Relaxed crystal structures

RuAs2 (Pnnm), relaxed in PBE:
{"group": "Pnnm", "cell": {"a": 5.482, "b": 6.239, "c": 3.01}, "sites": [["Ru", "2a", 0, 0, 0], ["As", "4g", 0.171, 0.3654, 0]]}

FeTe2 (Pnnm), relaxed in PBE:
{"group": "Pnnm", "cell": {"a": 5.258, "b": 6.257, "c": 3.895}, "sites": [["Fe", "2a", 0, 0, 0], ["Te", "4g", 0.2276, 0.3614, 0]]}

Ba2Pt (Pnnm), relaxed in PBE:
{"group": "Pnnm", "cell": {"a": 7.476, "b": 7.553, "c": 4.667}, "sites": [["Pt", "2a", 0, 0, 0], ["Ba", "4g", 0.2884, 0.3108, 0]]}

Ca2Pt (Pnnm), relaxed in PBE:
{"group": "Pnnm", "cell": {"a": 6.655, "b": 6.703, "c": 4.282}, "sites": [["Pt", "2a", 0, 0, 0], ["Ca", "4g", 0.2648, 0.3352, 0]]}

Sr2Pt (Pnnm), relaxed in PBE:
{"group": "Pnnm", "cell": {"a": 7.067, "b": 7.185, "c": 4.503}, "sites": [["Pt", "2a", 0, 0, 0], ["Sr", "4g", 0.2714, 0.3277, 0]]}
